Relaxed structures from a DFT study of these cases:
- the reaction Ir(hfac)2* + Hhfac(g) → Ir(hfac)3* + 0.5 H2(g) at the added Ir atom (originally bonded to 3 Ir) on Ir(111) with an adatom
- the reaction Ir(hfac)3* → Ir(hfac)3(g) at the added Ir atom (originally bonded to 3 Ir) on Ir(111) with an adatom
- the added Ir atom (originally bonded to 3 Ir) carrying 3 hfac on Ir(111) with an adatom
- the added Ir atom (originally bonded to 3 Ir) carrying 2 hfac on Ir(111) with an adatom
- the etch reaction Ir(s) + 3 Hhfac(g) → Ir(hfac)3(g) + 1.5 H2(g) of bulk Ir (Fm-3m)
- the reaction Ir* + 3 Hhfac(g) → Ir(hfac)3(g) + 1.5 H2(g) at the added Ir atom (originally bonded to 3 Ir) on Ir(111) with an adatom

They can include metastable forms and reference structures, such as a clean host or a free molecule. Learned potentials proposed many of the starting structures, and made any amorphous part.

A slab (C15F18H3Ir76O6), relaxed in r2SCAN+rVV10 with the first 25 atoms held:
118
Lattice="13.5546 0 0 6.7773 11.7386 0 0 0 25" pbc="T T F"
Ir 1.356 0.783 6
Ir 4.066 0.783 6
Ir 6.777 0.783 6
Ir 9.488 0.783 6
Ir 12.199 0.783 6
Ir 2.711 3.13 6
Ir 5.422 3.13 6
Ir 8.133 3.13 6
Ir 10.844 3.13 6
Ir 13.555 3.13 6
Ir 4.066 5.478 6
Ir 6.777 5.478 6
Ir 9.488 5.478 6
Ir 12.199 5.478 6
Ir 14.91 5.478 6
Ir 5.422 7.826 6
Ir 8.133 7.826 6
Ir 10.844 7.826 6
Ir 13.555 7.826 6
Ir 16.265 7.826 6
Ir 6.777 10.173 6
Ir 9.488 10.173 6
Ir 12.199 10.173 6
Ir 14.91 10.173 6
Ir 17.621 10.173 6
Ir 2.71 1.568 8.127
Ir 5.422 1.567 8.127
Ir 8.139 1.578 8.144
Ir 10.843 1.578 8.14
Ir 13.547 1.579 8.145
Ir 4.066 3.933 8.121
Ir 6.799 3.929 8.147
Ir 14.888 3.929 8.147
Ir 8.135 6.252 8.148
Ir 13.551 6.252 8.148
Ir 8.128 10.946 8.134
Ir 13.558 10.945 8.135
Ir 9.499 3.936 8.203
Ir 12.188 3.936 8.204
Ir 5.443 6.28 8.18
Ir 10.844 6.251 8.19
Ir 16.243 6.28 8.181
Ir 6.776 8.58 8.162
Ir 9.496 8.605 8.173
Ir 12.19 8.605 8.174
Ir 14.911 8.58 8.162
Ir 17.621 8.595 8.155
Ir 10.843 10.926 8.165
Ir 16.264 10.947 8.151
Ir 18.978 10.946 8.151
Ir 2.696 0.021 10.277
Ir 5.437 0.021 10.279
Ir 8.136 0.01 10.293
Ir 13.551 0.009 10.294
Ir 1.37 2.323 10.28
Ir 6.763 2.323 10.28
Ir 9.507 2.306 10.303
Ir 12.179 2.306 10.304
Ir 4.066 2.351 10.278
Ir 2.749 4.673 10.276
Ir 5.382 4.675 10.276
Ir 9.482 7.07 10.276
Ir 12.205 7.07 10.278
Ir 17.622 7.052 10.323
Ir 8.103 9.441 10.286
Ir 13.585 9.44 10.287
Ir 16.274 9.385 10.304
Ir 18.967 9.384 10.304
Ir 17.622 11.721 10.301
Ir 8.08 4.628 10.389
Ir 13.608 4.629 10.388
Ir 10.843 4.705 10.396
Ir 10.843 9.435 10.398
Ir 6.845 7.061 10.46
Ir 14.842 7.062 10.459
O 9.203 6.957 12.287
O 12.488 6.959 12.29
C 7.806 6.638 12.365
C 13.885 6.638 12.365
C 7.541 5.166 12.454
C 14.147 5.165 12.455
O 10.839 9.093 12.493
H 6.482 4.962 12.614
H 15.206 4.961 12.615
Ir 10.843 5.689 12.796
F 9.755 11.66 13.036
F 11.941 11.682 13.032
C 8.355 4.255 13.191
C 13.333 4.256 13.193
F 1.623 2.733 13.302
F 6.507 2.737 13.306
F 7.491 8.749 13.417
F 14.205 8.746 13.422
O 9.573 4.347 13.472
O 12.116 4.351 13.475
C 7.257 7.433 13.543
C 14.44 7.431 13.542
F 8.492 1.925 13.631
F 13.192 1.929 13.641
C 10.867 9.645 13.628
F 15.761 7.25 13.679
F 5.937 7.252 13.687
C 10.854 11.186 13.667
C 7.724 3 13.815
C 13.964 3.001 13.817
O 10.851 6.593 14.715
F 7.845 7.036 14.693
F 13.86 7.029 14.697
C 10.914 9.036 14.879
F 10.851 11.71 14.888
F 7.581 3.197 15.129
F 14.115 3.203 15.13
C 10.916 7.697 15.297
H 10.958 9.73 15.702
C 10.958 7.479 16.832
F 11.846 6.53 17.137
F 9.75 7.073 17.252
F 11.282 8.58 17.525

A slab (C15F18H3Ir76O6), relaxed in r2SCAN+rVV10 with the first 25 atoms held:
118
Lattice="13.5546 0 0 6.7773 11.7386 0 0 0 25" pbc="T T F"
Ir 1.356 0.783 6
Ir 4.066 0.783 6
Ir 6.777 0.783 6
Ir 9.488 0.783 6
Ir 12.199 0.783 6
Ir 2.711 3.13 6
Ir 5.422 3.13 6
Ir 8.133 3.13 6
Ir 10.844 3.13 6
Ir 13.555 3.13 6
Ir 4.066 5.478 6
Ir 6.777 5.478 6
Ir 9.488 5.478 6
Ir 12.199 5.478 6
Ir 14.91 5.478 6
Ir 5.422 7.826 6
Ir 8.133 7.826 6
Ir 10.844 7.826 6
Ir 13.555 7.826 6
Ir 16.265 7.826 6
Ir 6.777 10.173 6
Ir 9.488 10.173 6
Ir 12.199 10.173 6
Ir 14.91 10.173 6
Ir 17.621 10.173 6
Ir 2.71 1.567 8.127
Ir 5.423 1.567 8.127
Ir 8.141 1.578 8.145
Ir 10.844 1.577 8.139
Ir 13.547 1.578 8.145
Ir 4.066 3.933 8.12
Ir 6.799 3.928 8.146
Ir 14.888 3.928 8.147
Ir 8.135 6.251 8.149
Ir 13.553 6.251 8.149
Ir 8.13 10.945 8.135
Ir 13.558 10.945 8.135
Ir 9.5 3.936 8.204
Ir 12.188 3.935 8.204
Ir 5.444 6.28 8.181
Ir 10.843 6.25 8.189
Ir 16.244 6.28 8.181
Ir 6.776 8.58 8.162
Ir 9.497 8.605 8.175
Ir 12.191 8.605 8.174
Ir 14.911 8.579 8.162
Ir 17.621 8.594 8.155
Ir 10.844 10.926 8.165
Ir 16.264 10.945 8.151
Ir 18.978 10.946 8.15
Ir 2.695 0.022 10.279
Ir 5.437 0.022 10.278
Ir 8.137 0.01 10.293
Ir 13.551 0.009 10.292
Ir 1.369 2.324 10.281
Ir 6.764 2.323 10.281
Ir 9.508 2.305 10.304
Ir 12.179 2.305 10.304
Ir 4.066 2.351 10.277
Ir 2.75 4.673 10.275
Ir 5.383 4.673 10.275
Ir 9.483 7.069 10.277
Ir 12.204 7.069 10.276
Ir 17.621 7.053 10.324
Ir 8.103 9.442 10.287
Ir 13.584 9.441 10.287
Ir 16.275 9.384 10.304
Ir 18.966 9.384 10.304
Ir 17.621 11.722 10.301
Ir 8.08 4.63 10.387
Ir 13.608 4.63 10.388
Ir 10.843 4.706 10.397
Ir 10.844 9.434 10.398
Ir 6.846 7.062 10.459
Ir 14.841 7.062 10.46
O 9.204 6.952 12.288
O 12.48 6.951 12.287
C 7.805 6.634 12.364
C 13.878 6.635 12.365
C 7.541 5.161 12.453
C 14.144 5.163 12.455
O 10.846 9.092 12.488
H 6.481 4.96 12.612
H 15.204 4.962 12.615
Ir 10.842 5.681 12.799
F 9.756 11.679 13.031
F 11.942 11.661 13.027
C 8.352 4.253 13.196
C 13.332 4.251 13.191
F 1.61 2.711 13.268
F 6.529 2.702 13.262
F 7.497 8.742 13.423
F 14.184 8.747 13.419
O 9.569 4.343 13.479
O 12.114 4.342 13.475
C 7.255 7.428 13.542
C 14.424 7.432 13.544
C 10.835 9.645 13.624
F 13.184 1.934 13.689
F 5.934 7.254 13.68
F 15.744 7.257 13.689
C 10.847 11.185 13.662
F 8.501 1.949 13.754
C 7.707 3.013 13.834
C 13.97 3.001 13.817
O 10.834 6.589 14.723
F 7.834 7.022 14.696
F 13.837 7.032 14.695
C 10.813 9.035 14.872
F 10.853 11.711 14.883
F 14.17 3.226 15.12
F 7.47 3.272 15.126
C 10.808 7.694 15.296
H 10.795 9.73 15.699
C 10.795 7.563 16.844
F 10.636 6.304 17.229
F 11.956 8.016 17.351
F 9.806 8.295 17.383

A slab (C15F18H3Ir76O6), relaxed in r2SCAN+rVV10 with the first 25 atoms held:
118
Lattice="13.5546 0 0 6.7773 11.7386 0 0 0 25" pbc="T T F"
Ir 1.356 0.783 6
Ir 4.066 0.783 6
Ir 6.777 0.783 6
Ir 9.488 0.783 6
Ir 12.199 0.783 6
Ir 2.711 3.13 6
Ir 5.422 3.13 6
Ir 8.133 3.13 6
Ir 10.844 3.13 6
Ir 13.555 3.13 6
Ir 4.066 5.478 6
Ir 6.777 5.478 6
Ir 9.488 5.478 6
Ir 12.199 5.478 6
Ir 14.91 5.478 6
Ir 5.422 7.826 6
Ir 8.133 7.826 6
Ir 10.844 7.826 6
Ir 13.555 7.826 6
Ir 16.265 7.826 6
Ir 6.777 10.173 6
Ir 9.488 10.173 6
Ir 12.199 10.173 6
Ir 14.91 10.173 6
Ir 17.621 10.173 6
Ir 2.712 1.567 8.125
Ir 5.423 1.575 8.133
Ir 8.134 1.587 8.14
Ir 10.836 1.583 8.141
Ir 13.551 1.572 8.124
Ir 4.086 3.926 8.145
Ir 14.904 3.932 8.126
Ir 5.429 6.26 8.146
Ir 13.541 6.265 8.142
Ir 14.908 8.599 8.146
Ir 13.55 10.952 8.139
Ir 16.267 10.953 8.142
Ir 18.974 10.951 8.129
Ir 6.776 3.94 8.182
Ir 12.165 3.933 8.153
Ir 9.492 3.956 8.188
Ir 8.151 6.275 8.234
Ir 10.826 6.257 8.168
Ir 16.285 6.275 8.153
Ir 6.792 8.599 8.184
Ir 9.471 8.591 8.197
Ir 12.19 8.587 8.153
Ir 17.624 8.587 8.152
Ir 8.133 10.933 8.162
Ir 10.845 10.937 8.162
Ir 2.723 0.035 10.282
Ir 5.431 0.012 10.29
Ir 8.134 0.002 10.287
Ir 10.835 0.011 10.282
Ir 13.529 0.033 10.277
Ir 1.355 2.347 10.271
Ir 4.052 2.325 10.279
Ir 6.783 2.316 10.296
Ir 9.475 2.335 10.295
Ir 12.207 2.328 10.283
Ir 8.096 4.636 10.336
Ir 13.592 4.668 10.271
Ir 16.216 4.682 10.267
Ir 6.752 7.08 10.327
Ir 12.229 7.084 10.341
Ir 14.921 7.05 10.294
Ir 10.851 9.43 10.306
Ir 13.573 9.416 10.286
Ir 16.251 9.403 10.288
Ir 18.938 9.45 10.279
Ir 5.363 4.637 10.391
Ir 4.079 7.061 10.411
Ir 8.12 9.456 10.397
Ir 10.885 4.66 10.508
Ir 9.505 7.073 10.482
C 4.879 6.68 12.346
C 11.595 6.975 12.335
O 6.228 7.175 12.304
O 10.358 7.576 12.309
C 4.783 5.181 12.444
C 11.637 5.485 12.416
Ir 7.919 6.003 12.448
O 8.08 9.23 12.488
H 3.746 4.874 12.593
C 10.576 4.572 12.737
H 12.63 5.109 12.663
F 0.286 0.074 13.019
F 2.472 0.132 12.999
F 12.215 2.821 13.069
O 9.354 4.827 13.115
F 12.538 8.966 13.247
F 10.118 2.29 13.259
F 3.982 2.686 13.327
C 5.666 4.394 13.252
C 12.442 7.638 13.417
F 17.859 8.731 13.413
C 10.999 3.278 13.454
F 13.688 7.137 13.458
C 17.786 7.398 13.525
O 6.846 4.646 13.573
C 8.21 9.816 13.601
C 8.173 11.352 13.637
F 6.038 2.09 13.672
F 16.496 7.056 13.652
C 5.157 3.072 13.859
O 8.202 6.825 14.4
F 11.886 7.432 14.626
F 4.854 7.061 14.676
F 11.074 3.507 14.768
C 8.382 9.201 14.831
F 1.395 0.125 14.863
C 8.406 7.829 15.108
F 4.973 3.235 15.172
H 8.507 9.849 15.682
F 9.753 6.598 16.607
C 8.697 7.417 16.571
F 7.643 6.764 17.075
F 8.955 8.459 17.374

A slab (C15F18H3Ir76O6), relaxed in r2SCAN+rVV10 with the first 25 atoms held:
118
Lattice="13.5546 0 0 6.7773 11.7386 0 0 0 25" pbc="T T F"
Ir 1.356 0.783 6
Ir 4.066 0.783 6
Ir 6.777 0.783 6
Ir 9.488 0.783 6
Ir 12.199 0.783 6
Ir 2.711 3.13 6
Ir 5.422 3.13 6
Ir 8.133 3.13 6
Ir 10.844 3.13 6
Ir 13.555 3.13 6
Ir 4.066 5.478 6
Ir 6.777 5.478 6
Ir 9.488 5.478 6
Ir 12.199 5.478 6
Ir 14.91 5.478 6
Ir 5.422 7.826 6
Ir 8.133 7.826 6
Ir 10.844 7.826 6
Ir 13.555 7.826 6
Ir 16.265 7.826 6
Ir 6.777 10.173 6
Ir 9.488 10.173 6
Ir 12.199 10.173 6
Ir 14.91 10.173 6
Ir 17.621 10.173 6
Ir 2.711 1.568 8.127
Ir 5.429 1.578 8.144
Ir 8.132 1.578 8.139
Ir 10.835 1.578 8.145
Ir 13.553 1.568 8.127
Ir 4.087 3.928 8.146
Ir 12.177 3.928 8.146
Ir 14.909 3.934 8.121
Ir 5.423 6.251 8.149
Ir 10.842 6.251 8.15
Ir 10.846 10.946 8.135
Ir 18.973 10.945 8.135
Ir 6.788 3.936 8.204
Ir 9.476 3.936 8.204
Ir 8.132 6.25 8.188
Ir 13.532 6.281 8.181
Ir 16.287 6.281 8.181
Ir 6.785 8.605 8.174
Ir 9.479 8.606 8.174
Ir 12.2 8.58 8.162
Ir 14.91 8.595 8.155
Ir 17.62 8.58 8.162
Ir 8.132 10.927 8.166
Ir 13.553 10.945 8.151
Ir 16.267 10.946 8.151
Ir 2.726 0.022 10.278
Ir 5.425 0.01 10.293
Ir 10.841 0.01 10.293
Ir 13.539 0.022 10.28
Ir 4.053 2.323 10.281
Ir 6.796 2.304 10.304
Ir 9.469 2.306 10.304
Ir 12.212 2.323 10.282
Ir 14.909 2.351 10.277
Ir 13.593 4.674 10.275
Ir 16.227 4.674 10.276
Ir 6.772 7.07 10.276
Ir 9.494 7.069 10.276
Ir 14.909 7.053 10.323
Ir 10.872 9.442 10.287
Ir 13.565 9.385 10.304
Ir 16.255 9.384 10.304
Ir 18.947 9.441 10.287
Ir 14.909 11.721 10.301
Ir 5.368 4.631 10.386
Ir 10.897 4.631 10.388
Ir 8.132 4.705 10.397
Ir 8.133 9.435 10.399
Ir 4.135 7.061 10.459
Ir 12.13 7.062 10.459
O 6.495 6.953 12.288
O 9.771 6.954 12.288
C 5.097 6.635 12.365
C 11.169 6.636 12.365
C 4.832 5.163 12.454
C 11.434 5.164 12.454
O 8.132 9.091 12.494
H 3.773 4.961 12.614
H 12.494 4.963 12.614
Ir 8.134 5.682 12.798
F 7.036 11.667 13.034
F 9.222 11.669 13.034
C 5.645 4.252 13.194
C 10.623 4.255 13.197
F 3.802 2.727 13.293
F 12.461 2.723 13.285
F 11.471 8.748 13.418
F 18.345 8.745 13.419
O 6.863 4.341 13.473
O 9.405 4.343 13.476
C 4.547 7.431 13.542
C 11.718 7.434 13.542
C 8.131 9.643 13.629
F 5.78 1.933 13.686
F 10.486 1.941 13.717
F 13.04 7.265 13.679
F 16.78 7.259 13.678
C 8.129 11.184 13.667
C 5.005 3.006 13.827
C 11.267 3.012 13.833
O 8.132 6.589 14.716
F 5.125 7.028 14.695
F 11.14 7.03 14.695
C 8.132 9.034 14.881
F 8.129 11.709 14.888
F 4.826 3.233 15.133
F 11.467 3.254 15.134
C 8.132 7.695 15.299
H 8.133 9.728 15.705
C 8.131 7.467 16.833
F 9.199 6.74 17.179
F 7.032 6.787 17.183
F 8.156 8.598 17.552

A molecule (C15F18H3IrO6), relaxed in r2SCAN+rVV10:
43
C15F18H3IrO6
Ir 0 -0.001 0
O -0.731 0.306 -1.832
C 0.02 0.243 -2.853
C -0.766 0.478 -4.147
F -1.709 -0.462 -4.285
F -1.369 1.67 -4.112
F 0.019 0.44 -5.23
C 1.388 0 -2.918
C 2.2 -0.245 -1.816
C 3.7 -0.482 -2.023
F 4.403 0.448 -1.364
F 4.048 -1.681 -1.549
F 4.048 -0.426 -3.314
O 1.882 -0.309 -0.589
H 1.851 0.001 -3.891
O -1.829 0.395 0.697
C -2.683 -0.531 0.851
C -3.998 0.004 1.428
F -3.778 0.554 2.629
F -4.507 0.944 0.626
F -4.915 -0.959 1.576
C -2.561 -1.888 0.572
C -1.414 -2.491 0.065
C -1.416 -3.997 -0.215
F -1.169 -4.22 -1.512
F -2.587 -4.568 0.088
F -0.462 -4.601 0.501
O -0.296 -1.963 -0.22
H -3.415 -2.517 0.763
O 0.613 -0.393 1.86
C 1.033 0.533 2.617
C 1.416 0.001 4.002
F 0.348 -0.558 4.587
F 2.366 -0.932 3.892
F 1.871 0.966 4.809
C 1.174 1.89 2.343
C 0.845 2.49 1.133
C 1.064 3.996 0.954
F 1.574 4.567 2.051
F 1.91 4.217 -0.06
F -0.093 4.601 0.67
O 0.359 1.961 0.087
H 1.566 2.52 3.124
